Relaxed structures: BaTa on amorphous ZrO2

The learned potential PET-MAD made the oxide and the electrode by melting and quenching. DFT then relaxed the atoms toward forces of 0.1 eV/Å.

A periodic stack of oxide and electrode (Ba15O84Ta15Zr42), relaxed in r2SCAN:
156
Lattice="10.5 0 0 0 10.5 0 0 0 26.6765" pbc="T T T"
O 8.411 0.674 0.018
O 6.614 5.711 0.03
O 2.734 7.317 0.191
Zr 3.057 2.539 0.375
Zr 0.886 5.863 0.522
Zr 9.666 9.398 0.459
Zr 3.178 9.524 0.48
Zr 9.787 2.424 0.814
O 8.099 8.174 0.751
Zr 6.6 1.242 1.147
O 4.98 2.947 1.286
O 4.878 8.495 1.287
O 0.091 7.703 1.375
O 3.01 0.742 1.549
O 7.731 2.883 1.52
O 10.483 0.513 1.56
O 0.024 4.189 1.577
O 4.636 5.801 1.619
Zr 6.374 4.595 1.693
O 2.44 3.009 2.342
O 2.348 8.908 2.306
O 7.309 10.199 2.348
O 1.823 6.008 2.436
O 7.529 6.084 2.537
Zr 6.805 8.213 2.551
Zr 3.597 7.239 2.685
Zr 1.474 0.634 3
O 5.645 1.316 3.094
Zr 0.666 7.706 3.349
Zr 4.222 2.766 3.421
O 0.226 2.29 3.617
Zr 1.136 4.213 3.604
O 5.878 4.138 3.709
O 5.131 7.691 3.851
O 9.265 8.082 4.061
O 10.495 5.871 4.231
O 0.796 9.681 4.205
O 2.983 1.161 4.305
Zr 8.385 6.141 4.299
Zr 6.944 0.393 4.358
O 8.943 0.565 4.446
O 3.042 4.334 4.432
O 2.476 7.429 4.5
O 8.571 4.154 5.143
Zr 9.565 2.307 5.4
O 4.754 2.586 5.457
Zr 6.242 8.102 5.566
Zr 6.448 3.914 5.692
Zr 9.784 9.484 5.678
O 0.81 3.622 5.756
O 7.041 6.107 5.899
O 5.55 10.271 5.857
O 7.404 2.06 5.952
Zr 3.782 0.742 6.084
Zr 3.084 3.973 6.419
Zr 2.57 7.766 6.429
O 7.929 9.103 6.39
O 0.442 8.055 6.612
O 10.013 0.773 6.807
O 4.543 7.694 6.817
O 2.649 9.808 6.876
O 4.984 4.494 7.041
Ba 10.258 5.578 7.21
O 2.386 5.779 7.177
O 2.9 2.147 7.311
Ba 7.419 0.54 8.026
Ba 1.346 0.688 8.675
Ba 5.061 6.231 8.754
Ba 6.022 2.975 11.918
Ba 5.619 9.492 12.04
Ba 0.717 3.392 12.271
Ba 1.478 9.218 12.736
Ba 8.191 6.639 13.071
Ta 8.692 0.26 13.605
Ta 3.293 1.264 14.183
Ba 3.959 6.257 14.183
Ta 0.3 1.482 14.803
Ta 8.13 2.762 14.814
Ta 6.178 0.97 14.938
Ta 5.191 3.352 15.39
Ta 7.24 8.988 15.408
Ta 10.017 9.194 15.351
Ta 4.424 9.499 15.535
Ta 2.472 3.137 15.745
Ba 10.111 5.289 16.135
Ta 1.955 10.476 16.245
Ta 8.677 0.642 16.507
Ta 4.161 1.52 17.126
Ta 6.906 2.412 17.487
Ta 6.063 10.245 17.661
Ba 6.666 5.926 18.127
Ba 2.664 7.064 18.095
Ba 0.623 2.288 18.584
Ba 9.19 9.041 19.291
O 6.854 3.258 19.379
Zr 4.743 3.197 19.601
O 5.519 9.846 19.584
Zr 3.582 0.388 19.74
O 4.465 5.297 19.747
O 0.675 7.363 19.846
O 8.397 6.551 20.13
O 2.747 2.384 20.324
O 1.72 10.228 20.385
Zr 10.362 5.652 20.486
O 3.275 7.868 20.473
O 5.054 1.585 20.877
O 8.021 1.089 20.974
O 10.394 3.261 21.02
Zr 8.243 3.055 21.084
O 1.84 5.16 21.05
Zr 6.34 0.059 21.314
Zr 3.701 6.172 21.418
Zr 1.501 8.577 21.413
O 6.796 8.551 21.639
Zr 1.803 3.235 21.831
O 6.769 4.533 21.77
O 9.906 8.657 21.753
Zr 7.582 6.506 21.952
O 9.393 5.477 22.34
O 5.458 6.614 22.641
O 3.661 4.321 22.711
O 2.493 7.264 22.864
O 4.949 10.233 22.948
O 8.597 2.848 23.162
O 2.526 1.619 23.306
Zr 9.319 9.3 23.5
O 1.162 9.458 23.48
Zr 5.715 4.508 23.593
Zr 5.866 8.531 23.614
O 7.454 10.269 23.598
O 6.105 2.501 23.684
O 0.94 3.812 23.747
O 7.959 7.665 23.675
Zr 4.484 1.353 24.217
Zr 9.477 4.374 24.191
O 9.806 0.652 24.329
O 7.476 5.269 24.254
Zr 2.625 4.66 24.634
Zr 1.302 0.785 24.727
Zr 7.853 1.522 24.693
Zr 2.045 8.008 24.713
O 4.403 5.718 24.859
O 1.309 6.192 25.075
O 3.939 8.612 25.088
O 3.944 3.143 25.183
O 9.653 8.423 25.337
O 6.275 7.976 25.493
O 3.284 0.711 25.742
O 8.975 3.001 25.695
Zr 8.063 6.923 25.717
O 6 1.097 25.828
O 9.589 5.597 25.972
O 1.334 9.593 26.112
O 1.026 2.083 26.291
Zr 4.826 6.874 26.449
O 2.294 4.439 26.648

A periodic stack of oxide and electrode (Ba15O84Ta15Zr42), relaxed in r2SCAN:
156
Lattice="10.5 0 0 0 10.5 0 0 0 24.8933" pbc="T T T"
O 5.17 7.544 0.043
Zr 6.642 1.378 0.208
Zr 3.493 0.627 0.416
Zr 6.468 6.093 0.547
Zr 1.52 3.877 0.664
Zr 8.904 9.395 0.962
Zr 8.821 3.85 1.073
O 2.413 2.142 1.201
O 2.72 7.087 1.212
O 10.453 5.274 1.277
O 10.393 7.765 1.395
O 4.998 1.796 1.474
O 10.395 2.689 1.506
O 7.815 0.52 1.843
Zr 1.679 8.832 1.778
O 3.025 4.504 1.851
O 0.106 10.283 1.859
O 7.995 5.635 2.04
O 7.446 3.147 2.335
O 5.473 5.597 2.388
O 3.004 10.338 2.363
O 8.175 8.23 2.542
Zr 3.678 2.804 2.86
Zr 3.443 6.266 2.95
Zr 9.697 6.486 2.957
Zr 0.112 1.413 3.106
O 4.768 7.867 3.398
O 5.688 10.379 3.496
Zr 7.049 1.412 3.64
O 1.645 2.668 3.686
Zr 6.821 4.807 3.711
O 1.302 5.896 3.719
O 2.287 8.21 3.671
O 5.59 3.041 3.864
Zr 6.722 8.581 3.903
O 9.013 1.946 4.166
Zr 3.886 9.665 4.213
O 3.538 4.478 4.295
O 8.896 4.975 4.319
O 3.71 1.419 4.695
O 9.96 7.684 4.655
O 7.925 10.022 4.709
O 0.563 0.22 4.781
O 7.059 6.753 4.83
Zr 1.545 4.281 5.061
Zr 1.489 7.51 5.493
O 6.883 1.981 5.736
O 5.403 8.828 5.706
Zr 9.59 9.514 5.797
Zr 2.023 1.285 5.929
Zr 4.832 3.046 5.891
O 5.9 4.784 5.883
O 2.786 9.778 5.889
O 0.38 2.746 5.95
Zr 8.889 6.199 6.109
O 3.228 6.708 6.134
Zr 8.904 2.43 6.327
O 0.571 5.727 6.257
Zr 5.294 6.842 6.344
O 2.814 3.258 6.429
O 8.415 8.178 6.922
O 0.642 8.649 6.907
O 9.136 0.547 7.056
O 8.603 4.297 7.069
Ba 6.469 10.43 7.457
Ta 6.621 4.726 7.967
Ba 2.864 9.123 8.377
Ba 2.2 5.022 8.454
Ta 7.832 7.176 8.598
Ta 9.187 4.473 9.183
Ba 10.08 10.431 9.345
Ta 5.154 6.636 9.587
Ta 5.119 3.453 9.922
Ta 7.628 2.623 10.247
Ta 9.623 6.764 10.631
Ta 7.252 8.415 10.723
Ta 7.015 5.437 10.882
Ba 1.607 2.992 11.699
Ba 4.756 0.253 11.93
Ta 4.428 5.037 12.042
Ta 8.93 4.356 12.215
Ta 6.284 3.117 12.536
Ta 5.527 7.402 12.489
Ba 1.85 7.376 12.572
Ta 8.34 7.12 12.914
Ba 8.999 0.495 13.038
Ta 6.655 5.31 13.835
Ba 3.446 4.272 15.658
Ba 6.845 8.634 15.799
Ba 9.859 5.662 15.97
Ba 2.954 9.163 16.511
Ba 6.694 1.884 16.726
O 5.295 9.936 17.55
O 0.619 7.407 17.586
Ba 0.191 1.826 18.001
O 0.4 4.633 18.158
O 7.829 8.874 18.185
Ba 5.546 5.743 18.26
O 5.419 3.097 18.49
O 3.077 4.537 18.464
O 8.336 3.36 18.837
Zr 1.798 6.243 18.789
Zr 9.773 8.621 18.759
O 8.94 6.509 19.35
Zr 6.214 9.653 19.254
O 3.505 7.115 19.45
O 9.811 0.097 19.543
O 7.249 0.864 19.534
O 2.139 1.491 19.731
Zr 3.672 3.017 19.709
Zr 9.654 4.646 19.704
O 6.216 7.56 19.983
O 0.882 8.369 20.005
Zr 6.744 2.894 20.165
Zr 2.287 9.91 20.19
O 4.345 9.562 20.369
O 1.064 5.826 20.622
O 4.958 1.686 20.674
O 5.216 4.24 20.893
O 8.949 8.621 21.073
Zr 8.66 0.264 21.246
O 7.979 4.637 21.208
Zr 7.892 6.822 21.169
Zr 4.48 7.534 21.189
O 0.01 3.575 21.302
O 2.746 3.425 21.538
O 7.721 2.096 21.767
O 6.685 9.948 21.834
Zr 1.495 1.574 21.962
O 2.396 8.358 21.985
Zr 0.416 8.082 22.069
Zr 4.636 0.427 22.231
O 10.005 1.322 22.433
Zr 1.442 4.856 22.383
O 9.591 6.405 22.385
O 3.709 6.098 22.51
O 6.428 7.094 22.487
Zr 8.927 3.405 22.726
Zr 4.543 4.007 22.912
O 4.518 8.821 22.857
O 2.851 1.099 23.396
O 5.357 2.194 23.396
O 1.298 6.602 23.645
Zr 6.463 8.81 23.665
O 0.135 4.058 23.864
O 10.076 8.65 23.878
O 2.73 4.143 23.962
Zr 3.225 7.572 24.041
O 7.797 10.271 24.335
O 5.594 4.729 24.389
O 8.274 5.134 24.38
O 8.157 2.576 24.491
Zr 9.792 6.611 24.477
O 5.273 10.411 24.524
O 7.87 7.672 24.869
O 2.484 9.335 24.875

A periodic stack of oxide and electrode (Ba15O84Ta15Zr42), relaxed in r2SCAN:
156
Lattice="10.5 0 0 0 10.5 0 0 0 26.0617" pbc="T T T"
Zr 3.18 3.984 0.147
Zr 6.762 9.344 0.058
O 5.099 5.107 0.223
O 1.052 8.184 0.246
Zr 6.754 1.986 0.357
O 8.47 3.344 0.509
O 0.06 0.935 0.837
O 8.851 8.672 0.835
O 2.216 5.567 0.95
O 7.897 0.44 0.991
O 5.341 0.204 1.21
O 2.507 10.356 1.159
Zr 5.226 6.729 1.449
O 7.425 5.624 1.626
O 0.557 3.341 1.656
O 10.144 6.005 1.668
O 3.867 8.193 1.702
O 6.481 8.333 2.021
Zr 1.749 1.643 2.089
O 6.416 2.909 2.179
O 3.258 3.276 2.194
Zr 1.627 8.711 2.156
Zr 8.603 7.299 2.289
Zr 9.353 10.429 2.393
Zr 8.318 3.821 2.626
Zr 1.245 4.96 2.803
Zr 4.739 9.589 3.034
O 0.905 0.032 3.147
O 1.843 6.9 3.134
O 10.157 8.431 3.118
O 5.013 5.991 3.233
O 3.446 0.888 3.342
O 9.024 1.982 3.28
Zr 4.829 2.42 3.35
O 5.869 0.699 3.905
O 9.897 4.432 3.934
O 2.994 8.988 4.074
O 1.459 2.324 4.23
O 8.388 9.896 4.185
O 7.247 4.566 4.31
O 8.072 7.099 4.364
O 2.188 4.939 4.705
O 5.704 8.681 4.727
Zr 5.875 6.589 4.884
Zr 1.918 0.132 5.023
Zr 10.084 2.431 5.077
O 4.737 3.28 5.148
Zr 2.216 7.09 5.078
O 0.123 6.641 5.344
Zr 9.709 8.575 5.355
Zr 6.898 10.242 5.41
Zr 8.861 5.513 5.509
O 10.401 0.573 5.744
O 4.084 6.674 5.924
O 1.252 8.831 5.884
Zr 2.583 3.314 5.972
Zr 6.61 3.317 6.115
O 2.951 1.25 6.31
O 8.656 3.447 6.28
O 6.821 5.703 6.542
O 6.657 1.364 6.696
O 0.706 3.244 6.659
O 8.245 9.331 6.756
O 3.124 3.806 7.826
Ba 8.922 1.011 8.228
Ba 4.689 5.612 8.283
Ba 7.764 7.49 8.406
Ba 4.325 1.383 8.638
Ba 0.859 4.05 9.151
Ta 6.944 2.313 11.336
Ba 9.634 7.465 11.761
Ba 3.173 8.774 12.042
Ta 9.096 0.461 12.077
Ta 6.443 10.249 12.078
Ta 1.095 1.37 12.302
Ta 9.318 3.108 12.464
Ba 5.821 5.395 12.586
Ta 4.615 1.58 12.799
Ba 1.923 4.265 13.709
Ta 7.137 2.091 13.966
Ta 0.413 9.573 14.097
Ta 8.047 9.709 14.258
Ta 2.518 0.798 14.455
Ta 10.017 1.621 14.696
Ta 5.489 10.477 14.794
Ba 8.652 6.022 15.208
Ta 7.785 1.05 16.289
Ta 9.458 9.492 16.471
Ta 1.11 0.463 16.723
Ba 2.107 7.734 16.744
Ba 4.319 2.592 16.855
Ba 10.221 3.735 17.832
Ba 5.791 6.273 18.379
O 1.766 10.391 18.744
O 0.865 6.142 18.82
O 3.548 4.785 19.138
O 3.361 7.925 19.257
Zr 10.272 0.001 19.412
O 4.206 1.655 19.62
O 9.492 1.949 19.567
Zr 3.622 10.072 19.651
Ba 6.907 1.35 19.833
O 6.213 3.956 19.862
O 9.323 8.747 19.95
Zr 2.431 6.309 20.04
Zr 9.729 6.706 20.036
O 9.113 4.678 20.35
Zr 4.284 3.549 20.543
O 5.477 9.503 20.647
Zr 7.318 8.413 20.94
O 5.911 6.508 21.032
O 0.657 1.006 21.155
O 1.053 4.404 21.227
O 1.047 7.425 21.248
Zr 10.11 2.914 21.272
Zr 7.344 4.858 21.398
O 3.04 10.107 21.608
O 3.386 5.457 21.739
O 8.115 10.22 21.727
O 8.557 6.873 21.915
O 3.188 2.711 22.182
O 8.297 2.793 22.161
O 5.497 4.061 22.254
O 5.896 1.204 22.412
Zr 1.918 1.056 22.707
Zr 5.015 6.334 22.774
Zr 4.848 9.734 22.826
O 3.699 7.94 22.917
O 6.375 8.268 22.898
Zr 1.585 8.098 23.042
Zr 1.964 4.405 23.069
O 0.708 2.675 23.22
Zr 7.875 0.907 23.285
O 6.883 5.694 23.553
Zr 5.005 2.61 23.687
O 3.749 0.831 23.833
O 1.776 6.327 23.937
Zr 8.213 7.408 23.907
O 1.305 9.999 23.927
O 10.264 7.884 24.131
O 3.698 4.234 24.216
O 8.23 9.41 24.53
O 9.432 1.231 24.565
O 6.742 3.251 24.685
O 6.474 0.677 24.828
O 4.841 9.282 25.023
O 1.064 4.305 25.117
O 9.052 5.83 25.098
Zr 10.18 9.712 25.526
Zr 7.202 5.054 25.618
O 6.755 7.267 25.616
Zr 0.013 2.582 25.692
Zr 0.513 6.282 25.724
Zr 3.848 0.362 25.862
O 4.678 2.325 25.87
O 2.153 2.111 25.961

A periodic stack of oxide and electrode (Ba15O84Ta15Zr42), relaxed in r2SCAN:
156
Lattice="10.5 0 0 0 10.5 0 0 0 25.9046" pbc="T T T"
Zr 0.444 6.864 0.009
O 6.07 3.519 0.073
Zr 7.628 4.978 0.103
Zr 3.447 9.562 0.119
O 8.663 2.782 0.225
Zr 7.182 8.474 0.247
Zr 4.141 6.117 0.257
O 8.079 10.294 0.361
Zr 6.804 1.586 0.471
O 2.234 5.779 0.686
O 10.475 1.167 1.196
O 0.436 3.709 1.331
O 3.708 7.954 1.291
O 8.272 7.175 1.381
O 2.685 0.293 1.616
O 10.453 9.058 1.684
O 5.312 1.137 1.783
O 3.07 3.585 1.989
O 5.279 5.898 2.006
O 0.265 6.402 2.041
O 7.887 4.364 2.102
O 6.11 8.841 2.125
Zr 9.298 2.767 2.292
O 7.708 1.5 2.39
Zr 1.608 4.879 2.606
Zr 0.941 0.113 2.768
Zr 3.731 1.944 2.768
Zr 9.484 7.661 3.008
Zr 4.631 7.695 3.121
Zr 6.562 10.49 3.271
Zr 6.529 4.986 3.453
O 2.815 6.4 3.674
O 10.044 1.369 3.785
O 10.225 3.995 3.796
O 5.059 3.533 3.929
O 2.116 1.38 3.981
O 7.96 6.476 4.028
O 8.148 9.15 3.951
O 3.306 8.947 4.055
O 4.954 0.919 4.279
O 0.372 9.298 4.326
O 2.22 3.969 4.591
O 5.394 6.368 4.667
O 0.007 6.741 4.758
O 7.477 3.951 5.009
O 7.458 0.98 5.09
Zr 0.68 2.646 5.087
Zr 1.879 7.812 5.081
Zr 3.763 5.046 5.289
Zr 9.222 10.468 5.368
Zr 5.953 2.418 5.516
Zr 9.153 5.266 5.455
Zr 7.114 7.92 5.53
Zr 4.407 9.912 5.75
O 2.737 6.375 6.349
O 10.382 1.23 6.413
O 10.288 3.963 6.464
O 2.68 9.081 6.513
O 4.779 3.865 6.567
O 8.435 9.123 6.614
O 8.072 6.419 6.699
O 5.552 8.524 6.708
O 4.995 1.092 6.815
Ba 3.668 7.616 8.352
Ba 9.659 2.607 8.52
Ba 4.464 2.588 8.768
Ba 8.469 7.816 8.839
Ba 1.38 0.123 11.229
Ba 1.626 5.087 11.22
Ba 4.318 7.827 12.553
Ba 7.667 5.18 12.732
Ta 10.299 2.736 12.817
Ba 6.061 1.568 12.995
Ta 2.63 2.653 13.129
Ta 9.34 0.48 13.741
Ba 0.579 7.84 14.035
Ta 3.842 4.654 14.516
Ta 1.075 4.195 14.822
Ta 1.111 1.123 14.859
Ba 6.714 8.688 15.168
Ta 9.288 2.748 15.271
Ta 3.26 2.28 15.758
Ta 3.491 7.069 15.842
Ta 3.324 9.705 15.877
Ta 2.612 4.799 17.041
Ba 9.532 5.99 17.23
Ba 9.692 10.239 17.209
Ba 5.97 4.973 17.303
Ta 0.748 2.894 17.41
Ba 5.866 1.397 17.466
Ta 2.46 0.655 17.931
Ta 2.495 8.164 18.133
Ta 5.07 8.383 18.09
O 7.787 1.382 19.019
O 7.771 4.888 19.099
O 5.946 6.907 19.23
O 3.773 1.007 19.395
O 10.422 3.305 19.359
O 5.857 9.75 19.553
O 5.591 3.162 19.668
O 1.996 6.944 19.776
O 9.957 6.495 19.911
Zr 0.972 5.026 19.959
O 9.938 10.116 19.978
Zr 4.115 6.41 20.146
Zr 0.428 1.461 20.187
Zr 7.601 3.146 20.197
Zr 7.715 10.249 20.207
Zr 0.389 8.325 20.432
Zr 3.841 2.708 20.531
Zr 7.656 6.345 20.589
Zr 3.929 9.766 20.591
O 2.868 4.626 20.813
O 8.344 8.335 20.86
O 9.044 1.759 21.14
O 8.459 4.581 21.442
O 1.869 1.84 21.526
O 2.151 9.177 21.469
O 5.798 6.033 21.606
O 4.375 0.88 21.952
O 0.643 4.914 22.05
O 6.732 2.706 22.105
O 7.33 10.394 22.198
O 3.335 6.737 22.319
O 4.937 8.777 22.274
O 0.128 8.199 22.51
O 3.908 3.313 22.575
O 8.149 6.711 22.786
Zr 8.4 1.719 23.027
Zr 2.532 4.915 22.95
Zr 8.639 8.715 23.003
Zr 9.367 5.096 23.156
Zr 2.195 8.208 23.307
Zr 5.447 7.026 23.356
Zr 2.702 1.598 23.474
Zr 5.451 10.393 23.52
O 9.764 3.067 23.668
O 9.372 0.057 23.793
Zr 5.631 3.342 23.825
O 7.443 4.43 24.041
O 6.779 8.644 24.022
O 3.205 10.048 23.961
O 1.396 6.381 24.133
O 4.446 5.17 24.249
O 6.825 1.436 24.309
O 1.921 3.426 24.319
O 4.412 1.746 24.528
O 3.901 7.684 24.71
O 1.106 1.018 24.798
O 9.284 8.223 25.063
O 9.595 5.388 25.288
Zr 0.308 2.79 25.436
O 1.395 8.75 25.355
O 6.303 6.571 25.459
O 5.381 9.943 25.62
Zr 10.172 10.082 25.665

A periodic stack of oxide and electrode (Ba15O84Ta15Zr42), relaxed in r2SCAN:
156
Lattice="10.5 0 0 0 10.5 0 0 0 25.0379" pbc="T T T"
Zr 1.877 2.704 0.192
Zr 9.361 0.644 0.257
Zr 1.775 8.364 0.337
Zr 7.251 3.018 0.463
Zr 9.521 5.834 0.667
O 0.098 9.431 0.879
O 3.081 1.274 1.099
O 3.208 4.119 1.1
O 3.388 6.783 1.074
O 5.364 9.713 1.06
O 0.592 4.23 1.215
O 0.745 6.778 1.21
O 8.012 9.505 1.28
O 0.548 1.652 1.483
O 5.657 1.922 1.487
O 5.852 4.536 1.523
O 6.033 7.157 1.472
O 8.473 4.398 1.712
O 2.701 9.243 1.913
O 8.447 1.72 1.955
Zr 2.106 5.445 2.248
O 8.753 6.906 2.335
Zr 6.771 0.287 2.35
Zr 4.463 8.124 2.428
Zr 9.489 8.868 2.633
Zr 2.083 0.622 2.748
Zr 9.954 3.058 2.662
Zr 7.009 5.884 2.927
Zr 5.001 3.283 2.978
O 5.37 9.69 3.564
O 0.322 10.194 3.623
O 3.54 1.895 3.682
O 0.681 4.753 3.741
O 2.819 7.165 3.687
O 3.482 4.56 3.817
O 1.042 2.149 3.92
O 0.088 7.693 3.929
O 8.039 9.688 3.869
O 6.085 1.704 4.011
O 5.451 7.057 4.02
O 6.353 4.304 4.077
O 9.027 2.43 4.46
O 2.731 10.15 4.595
Zr 9.842 5.941 4.684
O 7.832 6.683 4.828
Zr 1.54 8.536 5.018
Zr 4.599 0.466 5.095
Zr 2.453 3.065 5.233
Zr 6.654 8.639 5.151
Zr 10.418 0.966 5.33
Zr 3.852 6.199 5.322
Zr 7.387 2.084 5.588
O 6.46 0.185 6.003
O 3.852 2.001 6.303
O 2.767 4.708 6.366
O 2.68 7.49 6.399
O 0.505 9.74 6.362
O 1.035 2.197 6.507
O 9.4 5.246 6.537
O 8.874 1.128 6.66
Zr 7.356 5.727 6.691
O 5.305 5.883 6.748
O 7.119 3.595 6.905
O 7.112 7.935 6.989
Ba 1.111 6.148 7.889
Ba 8.857 9.465 8.109
Ba 4.778 3.686 8.189
Ba 2.217 0.506 8.263
Ba 9.51 3.067 8.26
Ba 5.075 8.101 8.597
Ta 7.19 1.053 11.106
Ta 4.425 1.823 11.141
Ta 9.874 0.637 11.294
Ba 8.733 4.246 11.606
Ta 2.353 10.12 11.58
Ta 1.411 2.151 11.789
Ba 9.806 8.012 11.97
Ta 5.139 10.026 12.225
Ba 2.724 5.25 12.451
Ta 6.328 2.25 13.319
Ba 6.149 6.898 13.423
Ta 3.46 1.625 13.511
Ta 7.662 10.308 13.528
Ta 9.224 1.907 13.655
Ta 0.801 0.134 13.834
Ta 3.187 9.113 14.009
Ta 5.284 0.245 14.924
Ta 1.174 2.67 14.859
Ta 2.559 0.525 15.915
Ba 4.262 3.969 16.314
Ba 8.61 4.098 16.29
Ba 1.202 7.241 16.406
Ba 5.25 8.063 17.041
Ba 9.311 0.255 17.19
O 1.683 0.429 17.796
Zr 1.643 2.559 18.089
O 10.194 7.059 18.545
O 2.957 7.972 18.605
O 10.248 2.79 18.697
O 4.757 5.406 18.732
O 7.525 1.491 18.835
O 2.015 4.699 18.752
O 8.511 4.695 19.017
O 3.617 1.608 19.101
O 6.746 7.364 19.105
O 5.1 9.848 19.236
Zr 2.909 9.995 19.206
Zr 0.084 5.189 19.315
Zr 6.61 5.407 19.487
Zr 5.563 1.411 19.806
Zr 3.211 6.258 19.772
Zr 8.563 2.762 19.968
O 6.481 3.364 20.128
O 8.428 9.139 20.147
O 1.008 9.792 20.058
Zr 10.236 8.232 20.243
Zr 6.254 8.676 20.49
O 1.298 6.772 20.551
O 4.498 7.568 21.04
O 0.084 4.223 21.146
O 6.574 0.233 21.17
O 9.446 1.376 21.371
O 2.803 5.069 21.447
O 3.156 9.863 21.385
O 1.555 1.95 21.532
O 4.752 2.402 21.508
O 6.59 5.622 21.511
O 9.535 6.671 21.493
O 8.23 3.478 22.012
Zr 8.428 10.208 21.96
Zr 3.025 3.177 22.148
Zr 1.365 0.043 22.192
O 10.274 9.255 22.224
Zr 6.203 3.664 22.402
Zr 0.983 5.808 22.39
O 7.226 8.263 22.398
Zr 10.115 2.875 22.739
Zr 8.044 6.328 22.829
Zr 3.827 8.424 22.82
O 4.447 4.449 23.4
O 1.411 3.88 23.487
O 2.154 7.133 23.489
O 5.167 9.83 23.562
O 9.825 5.39 23.705
O 0.44 1.2 23.832
O 3.243 1.985 23.809
O 6.075 2.263 23.941
O 2.391 9.633 23.88
O 8.148 10.192 23.91
O 5.194 7.295 23.995
O 6.952 4.813 24.129
O 8.976 2.588 24.506
O 8.229 7.213 24.675
Zr 6.727 8.74 24.702
Zr 4.729 0.923 24.794
Zr 4.869 5.557 24.994

A periodic stack of oxide and electrode (Ba15O84Ta15Zr42), relaxed in r2SCAN:
156
Lattice="10.5 0 0 0 10.5 0 0 0 26.0845" pbc="T T T"
O 10.346 8.872 0.146
Zr 4.09 0.374 0.446
Zr 7.921 2.226 0.532
Zr 3.619 3.798 0.485
O 0.333 5.885 0.462
O 5.836 6.89 0.766
O 7.474 10.389 0.892
O 1.752 3.213 1.21
O 7.143 4.134 1.283
O 4.836 9.169 1.3
O 2.249 0.215 1.376
O 9.66 3.221 1.495
Zr 10.401 7.411 1.726
O 4.775 1.791 1.766
O 3.856 5.232 1.921
Zr 4.136 7.33 1.946
O 10.423 0.647 2.042
O 2.148 7.912 1.956
O 7.718 1.923 2.628
O 8.534 8.211 2.631
Zr 8.534 10.212 2.63
O 9.254 5.786 2.694
Zr 0.751 2.476 2.826
Zr 8.186 4.062 3.025
Zr 1.398 9.676 2.979
Zr 5.745 1.564 3.638
O 2.502 3.302 3.796
O 5.958 3.627 3.842
O 4.842 7 3.764
O 6.704 10.263 3.752
O 0.328 7.775 3.9
Zr 4.056 4.872 4.028
O 9.946 3.391 4.173
O 1.18 1.042 4.38
Zr 8.905 6.947 4.362
O 2.615 9.049 4.587
O 9.259 10.258 4.631
O 7.808 5.195 4.738
O 4.163 0.948 4.891
O 2.642 5.846 5.018
Zr 1.554 7.42 5.499
O 7.468 7.952 5.465
O 6.833 1.735 5.634
Zr 2.726 2.412 5.59
Zr 5.505 7.253 5.711
Zr 7.359 10.214 5.741
O 10.228 6.143 5.921
O 4.323 3.638 5.973
Zr 6.386 4.058 5.963
Zr 10.132 4.008 6.102
Zr 0.072 0.24 6.162
Zr 3.54 9.862 6.179
O 5.56 9.464 6.511
O 3.631 7.757 6.629
O 1.58 3.761 6.729
O 2.229 0.804 6.847
O 0.927 8.937 6.793
O 10.172 2.047 6.934
O 8.338 4.06 7.058
O 6.02 5.867 7.063
O 8.761 10.24 7.199
Ba 3.491 5.388 7.945
Ba 8.302 6.325 8.285
Ba 8.15 1.945 8.499
Ba 1.278 2.707 9.301
Ba 0.708 8.786 9.464
Ba 5.538 9.113 9.743
Ba 5.517 2.846 11.157
Ta 8.804 4.697 11.589
Ta 0.847 5.809 11.566
Ta 6.098 6.234 11.871
Ta 3.239 7.258 12.058
Ta 8.549 7.272 12.284
Ba 2.39 0.377 12.519
Ta 3.1 4.409 12.542
Ta 0.43 3.631 12.98
Ta 5.446 8.629 13.131
Ba 8.653 0.382 13.233
Ta 0.657 7.949 13.276
Ta 7.31 4.758 13.786
Ta 9.764 5.72 14.296
Ta 4.786 6.055 14.278
Ta 1.972 5.81 14.416
Ta 7.23 7.264 14.631
Ta 3.188 8.316 14.584
Ba 5.098 1.91 14.922
Ba 0.966 2.783 16.585
Ba 0.451 8.251 17.259
Ba 8.187 5.101 17.472
Ba 4.041 5.497 17.835
Ba 5.421 9.11 17.978
O 10.127 3.756 18.534
O 1.93 6.875 18.948
O 9.496 6.685 19.323
O 7.634 8.942 19.323
O 4.824 3.668 19.608
O 3.33 9.364 19.65
O 10.091 0.61 19.739
Zr 0.613 5.335 19.707
O 5.724 0.401 19.928
O 7.851 2.347 19.886
O 2.683 1.824 20.243
Zr 9.906 2.657 20.231
Zr 7.741 0.204 20.296
O 4.643 6.665 20.449
Zr 6.52 3.821 20.615
Zr 2.91 7.553 20.563
Zr 3.097 3.685 20.743
Zr 3.923 0.395 20.835
Zr 8.286 7.508 20.757
O 9.7 4.434 21.204
O 7.241 5.683 21.211
O 1.938 5.611 21.284
O 9.069 9.324 21.439
Zr 0.297 10.307 21.476
O 1.36 8.528 21.628
O 6.561 8.164 21.797
O 7.183 0.464 22.246
O 9.865 1.562 22.179
O 4.98 4.419 22.179
O 4.125 9.325 22.29
O 2.121 0.332 22.374
O 7.433 3.203 22.523
Zr 5.543 6.514 22.484
O 4.61 1.603 22.688
O 2.438 3.514 22.759
O 9.078 6.909 22.752
Zr 8.725 4.846 22.997
O 3.417 6.986 22.954
Zr 5.937 9.604 23.182
Zr 1.943 5.513 23.415
Zr 2.359 8.842 23.424
Zr 8.619 0.903 23.7
Zr 2.601 1.786 23.721
Zr 5.692 3.091 23.702
O 0.12 4.771 23.839
O 6.856 5.43 23.788
O 10.463 9.977 23.797
O 1.094 7.4 24.1
O 5.746 7.811 24.223
O 7.901 9.501 24.297
Zr 9.567 8.119 24.371
O 7.02 1.895 24.781
O 1.111 2.076 24.986
O 2.534 10.23 24.969
O 5.375 10.178 25.074
O 8.636 4.114 25.228
O 2.474 4.711 25.226
O 3.953 2.117 25.259
O 5.293 4.288 25.399
O 9.365 1.249 25.595
O 8.199 7.251 25.708
Zr 6.999 5.491 25.836
Zr 0.258 4.092 25.884
Zr 0.662 0.252 25.982
Zr 6.567 8.727 26.049
